Relaxed surfaces of CrMn2TeS2 (Ibam)

Miller indices refer to the conventional cell with roughly a = 6.8 Å, b = 10.7 Å, c = 7.7 Å. A slab's termination, or an adsorbate's site, needn't be the most stable one. Unless it was free, the lattice is the bulk crystal's, which may come from another functional.

A (021) slab (20 Cr, 40 Mn, 40 S and 20 Te atoms), relaxed in r2SCAN with the first 24 atoms held:
120
Lattice="13.5167 0 0 -6.7769 18.4904 0 0 0 23.4447" pbc="T T F"
Mn 1.112 2.142 11.494
Mn 7.87 2.142 11.494
S 3.468 2.165 11.526
S 10.227 2.165 11.526
S -0.108 11.408 11.524
Mn 2.232 11.396 11.507
S 6.65 11.408 11.524
Mn 8.991 11.396 11.507
Te -0.009 4.612 11.724
Cr 3.37 4.607 11.727
Te 6.749 4.612 11.724
Cr 10.128 4.607 11.727
Te -3.398 13.862 11.721
Cr -0.018 13.867 11.717
Te 3.361 13.862 11.721
Cr 6.74 13.867 11.717
Mn 1.119 7.077 11.938
S 3.46 7.066 11.921
Mn 7.877 7.077 11.938
S 10.218 7.066 11.921
S -0.117 16.309 11.919
S 6.642 16.309 11.919
Mn -4.519 16.332 11.95
Mn 2.24 16.332 11.95
Te 3.575 1.661 7.052
Te 10.334 1.661 7.052
Te -0.184 10.932 7.054
Te 6.574 10.932 7.054
S 3.556 8.317 7.201
S 10.314 8.317 7.201
S -0.19 17.566 7.213
S 6.569 17.566 7.213
S -0.089 3.749 7.52
S 6.67 3.749 7.52
S -3.291 13.005 7.456
S 3.468 13.005 7.456
Cr -0.422 1.407 7.602
Cr 6.337 1.407 7.602
Cr -2.952 10.644 7.598
Cr 3.806 10.644 7.598
Mn 1.556 9.103 8.039
Mn 8.314 9.103 8.039
Mn 1.257 12.967 8.048
Mn 8.015 12.967 8.048
Mn 2.145 3.668 8.084
Mn 8.903 3.668 8.084
Mn -4.968 18.367 8.081
Mn 1.791 18.367 8.081
Mn -1.063 5.079 9.206
Mn 5.695 5.079 9.206
Mn -2.383 14.305 9.176
Mn 4.376 14.305 9.176
S 3.35 5.238 9.348
S 10.109 5.238 9.348
S -0.017 14.48 9.345
S 6.741 14.48 9.345
Cr 3.61 7.693 9.54
Cr 10.369 7.693 9.54
Cr -0.269 16.911 9.544
Cr 6.489 16.911 9.544
Mn 4.381 0.994 9.615
Mn 11.139 0.994 9.615
Te -0.125 7.685 9.573
Te 6.634 7.685 9.573
Mn -0.985 10.258 9.615
Mn 5.773 10.258 9.615
Te -3.283 16.922 9.583
Te 3.475 16.922 9.583
S 0.046 0.833 9.846
S 6.805 0.833 9.846
S -3.425 10.097 9.829
S 3.333 10.097 9.829
S 0.019 8.377 13.616
S 6.777 8.377 13.616
S -3.453 17.641 13.599
S 3.305 17.641 13.599
Mn -2.422 8.216 13.83
Mn 4.337 8.216 13.83
Mn -1.029 17.48 13.83
Mn 5.729 17.48 13.83
Te -0.124 1.552 13.862
Cr 3.621 1.563 13.901
Te 6.635 1.552 13.862
Cr 10.379 1.563 13.901
Te -3.282 10.789 13.871
Cr -0.259 10.78 13.905
Te 3.476 10.789 13.871
Cr 6.5 10.78 13.905
S 3.369 3.993 14.099
S 10.127 3.993 14.099
S 0.001 13.235 14.097
S 6.759 13.235 14.097
Mn -2.344 13.395 14.239
Mn 4.415 13.395 14.239
Mn -1.024 4.169 14.268
Mn 5.734 4.169 14.268
Mn 1.561 0.106 15.364
Mn 8.319 0.106 15.364
Mn 2.095 5.507 15.397
Mn 8.853 5.507 15.397
Mn 1.796 9.371 15.406
Mn 8.554 9.371 15.406
Mn 1.206 14.806 15.361
Mn 7.965 14.806 15.361
Cr -0.455 7.83 15.847
Cr 6.304 7.83 15.847
Cr -2.985 17.066 15.843
Cr 3.773 17.066 15.843
S -3.318 14.725 15.925
S 3.44 14.725 15.925
S -0.116 5.469 15.989
S 6.642 5.469 15.989
S 3.541 0.908 16.232
S 10.3 0.908 16.232
S -0.204 10.157 16.244
S 6.554 10.157 16.244
Te 3.536 7.542 16.391
Te 10.294 7.542 16.391
Te -0.224 16.813 16.393
Te 6.534 16.813 16.393

A (011) slab (8 Cr, 16 Mn, 16 S and 8 Te atoms), relaxed in r2SCAN:
48
Lattice="7.3581 0 0 -1.1336 11.9982 0 0 0 24.7883" pbc="T T F"
S 0.583 3.638 7.418
Te 4.214 5.811 7.402
S 3.696 9.637 7.418
Te -0.032 11.81 7.402
Cr 2.353 2.307 8.127
Cr 5.465 8.306 8.127
Mn 5.714 3.63 8.281
Mn 1.664 5.513 8.259
Mn 1.468 9.629 8.281
Mn 4.777 11.512 8.259
S 4.621 1.508 8.481
S 0.375 7.507 8.481
Mn 1.186 0.542 10.036
Mn 4.299 6.542 10.036
S 2.307 2.606 10.463
S 5.419 8.606 10.463
Cr 4.508 1.714 10.945
Te 5.836 4.469 10.878
Cr 0.262 7.713 10.945
Te 1.59 10.469 10.878
S 6.541 0.474 11.366
Mn 1.123 4.431 11.395
S 2.295 6.473 11.366
Mn 4.235 10.431 11.395
S 4.296 1.539 13.422
Mn 5.469 3.58 13.394
S 0.05 7.538 13.422
Mn 1.223 9.579 13.394
Cr 6.329 0.298 13.843
Cr 2.083 6.297 13.843
Te 0.756 3.542 13.91
Te 3.868 9.541 13.91
S 4.284 5.405 14.325
S 0.039 11.404 14.325
Mn 2.293 1.47 14.752
Mn 5.405 7.469 14.752
S 6.216 0.504 16.308
S 1.971 6.503 16.308
Mn 4.927 2.498 16.529
Mn 0.877 4.382 16.508
Mn 0.681 8.497 16.529
Mn 3.989 10.381 16.508
Cr 4.239 5.705 16.661
Cr -0.007 11.704 16.661
Te 2.377 2.2 17.386
S 6.008 4.374 17.371
Te 5.489 8.199 17.386
S 1.762 10.373 17.371

A (130) slab (8 Cr, 16 Mn, 16 S and 8 Te atoms), relaxed in r2SCAN with the first 18 atoms held:
48
Lattice="7.5554 0 0 -3.7777 11.4443 0 0 0 26.866" pbc="T T F"
S 0 0.813 11.639
S 3.778 0.645 11.724
Te -1.886 8.454 11.86
Te 1.886 8.454 11.86
S 0 4.818 11.996
S 3.778 4.65 12.081
Mn 3.778 10.195 12.746
Mn 0 2.714 13.058
Cr 1.88 5.463 13.433
Cr 5.675 5.463 13.433
Mn 0 8.212 13.808
Mn 3.778 0.731 14.12
S 3.778 6.276 14.785
S 0 6.108 14.87
Te 1.886 2.472 15.006
Te 5.669 2.472 15.006
S 3.778 10.281 15.142
S 0 10.113 15.227
Te 2.072 3.221 8.418
Cr 2.056 5.855 8.532
S -0.123 6.55 8.472
Te 5.582 2.73 8.608
S 3.805 7.28 8.556
Mn 2.292 9.043 8.779
S 0.259 10.447 8.852
S 3.906 10.762 8.851
Mn 0.261 1.574 9.289
Mn -0.203 4.491 9.593
Mn -0.114 8.37 9.896
Cr 5.655 0.149 10.247
Cr -1.779 11.085 10.415
Mn 3.747 2.781 10.579
Mn 3.756 6.669 10.857
Mn 3.8 4.257 16.009
Mn 3.808 8.146 16.287
Cr -1.999 11.286 16.451
Cr 1.9 10.777 16.619
Mn 0.114 2.556 16.97
Mn 0.203 6.435 17.273
Mn -0.261 9.352 17.577
S 3.649 0.164 18.015
S 7.296 0.48 18.014
Mn 5.263 1.883 18.087
S 3.751 3.646 18.31
Cr 5.5 5.071 18.334
Te 1.973 8.196 18.258
S 0.123 4.376 18.394
Te -2.072 7.705 18.448

A (031) slab (16 Cr, 32 Mn, 32 S and 16 Te atoms), relaxed in r2SCAN with the first 32 atoms held:
96
Lattice="12.9735 0 0 3.5303 13.0476 0 0 0 26.8397" pbc="T T F"
S 12.35 0.262 11.631
Mn 13.496 4.528 11.649
S 14.115 6.785 11.631
Mn 15.261 11.052 11.649
Mn 7.843 0.21 11.976
S 8.989 4.476 11.994
Mn 9.608 6.733 11.976
S 10.754 11 11.994
Te 5.83 1.923 12.615
Cr 6.708 5.186 12.612
Te 7.595 8.447 12.615
Cr 8.473 11.71 12.612
S 4.394 5.711 13.235
S 6.159 12.234 13.235
Mn 3.228 1.466 13.271
Mn 4.993 7.99 13.271
Mn 11.737 1.486 13.569
S 12.337 3.765 13.604
Mn 13.502 8.01 13.569
S 14.102 10.289 13.604
Te 9.135 1.029 14.225
Cr 10.023 4.289 14.227
Te 10.9 7.553 14.225
Cr 11.788 10.813 14.227
S 7.742 5 14.845
S 9.507 11.523 14.845
Mn 7.122 2.743 14.864
Mn 8.887 9.266 14.864
S 2.616 2.691 15.209
Mn 3.235 4.948 15.191
S 4.381 9.214 15.209
Mn 5 11.471 15.191
S 10.359 0.77 7.218
S 12.124 7.294 7.218
Te 8.524 4.256 7.431
Te 10.29 10.78 7.431
Mn 10.884 5.448 7.679
Mn 12.649 11.972 7.679
Cr 8.281 1.502 8.09
Cr 10.047 8.026 8.09
S 5.947 1.856 8.326
S 7.712 8.38 8.326
S 2.395 6.111 8.776
S 4.16 12.635 8.776
Mn 7.384 6.196 8.892
Mn 9.15 12.719 8.892
Cr 11.315 0.131 9.385
Te 12.133 3.854 9.425
Cr 13.08 6.655 9.385
Te 13.898 10.378 9.425
Mn 0.613 1.627 9.793
Mn 2.378 8.151 9.793
Mn 9.497 3.432 9.906
Mn 11.263 9.956 9.906
S 9.168 1.052 10.182
Mn 5.255 3.102 10.188
S 10.933 7.576 10.182
Mn 7.02 9.625 10.188
S 5.719 5.424 10.387
S 7.484 11.948 10.387
Te 2.604 2.914 11.038
Cr 3.336 5.789 10.982
Te 4.37 9.438 11.038
Cr 5.101 12.312 10.982
Te 12.361 0.038 15.802
Te 14.126 6.562 15.802
Cr 13.394 3.687 15.858
Cr 15.16 10.211 15.858
S 11.011 4.052 16.453
S 12.777 10.575 16.453
S 5.798 1.9 16.657
Mn 11.475 6.374 16.652
S 7.563 8.424 16.657
Mn 13.241 12.898 16.652
Mn 7.233 6.044 16.933
Mn 8.998 12.567 16.933
Mn 1.379 1.325 17.047
Mn 3.144 7.848 17.047
Te 4.598 5.622 17.415
Te 6.363 12.146 17.415
Cr 3.651 2.821 17.455
Cr 5.416 9.345 17.455
Mn 9.346 3.28 17.947
Mn 11.111 9.804 17.947
S 1.363 3.364 18.064
S 3.128 9.888 18.064
S 9.018 1.096 18.514
S 10.784 7.62 18.514
Cr 6.684 1.45 18.75
Cr 8.449 7.974 18.75
Mn 5.846 4.028 19.161
Mn 7.612 10.552 19.161
Te 8.206 5.22 19.409
Te 9.971 11.743 19.409
S 4.607 2.182 19.621
S 6.372 8.706 19.621
